Relaxed surfaces of FeAl2Si2 (C2/m)

Miller indices refer to the conventional cell with roughly a = 8.7 Å, b = 3.5 Å, c = 10.1 Å, beta = 112.2°. A slab's termination, or an adsorbate's site, needn't be the most stable one. Unless it was free, the lattice is the bulk crystal's, which may come from another functional.

A (001) slab (16 Al, 8 Fe and 16 Si atoms), relaxed in r2SCAN:
40
Lattice="3.4237 0 0 0 8.6728 0 0 0 30.9963" pbc="T T F"
Si 0 3.11 6.904
Si 1.712 7.447 6.904
Al 0 0.64 7.376
Al 1.712 4.977 7.376
Al 1.712 2.409 8.892
Al 0 6.745 8.892
Fe 0 4.288 9.081
Fe 1.712 8.624 9.081
Si 0 0.647 10.511
Si 1.712 4.984 10.511
Si 0 3.134 11.119
Si 1.712 7.471 11.119
Al 1.712 1.374 12.596
Fe 1.712 3.818 12.59
Al 0 5.711 12.596
Fe 0 8.154 12.59
Al 0 3.134 14.322
Al 1.712 7.471 14.322
Si 0 0.692 14.541
Si 1.712 5.029 14.541
Si 1.712 3.644 16.455
Si 0 7.98 16.455
Al 1.712 1.202 16.675
Al 0 5.538 16.675
Fe 0 0.518 18.406
Al 0 2.962 18.4
Fe 1.712 4.855 18.406
Al 1.712 7.298 18.4
Si 1.712 1.202 19.878
Si 0 5.538 19.878
Si 1.712 3.689 20.485
Si 0 8.026 20.485
Fe 1.712 0.049 21.916
Fe 0 4.385 21.916
Al 0 1.927 22.104
Al 1.712 6.264 22.104
Al 1.712 3.696 23.62
Al 0 8.032 23.62
Si 1.712 1.226 24.093
Si 0 5.562 24.093
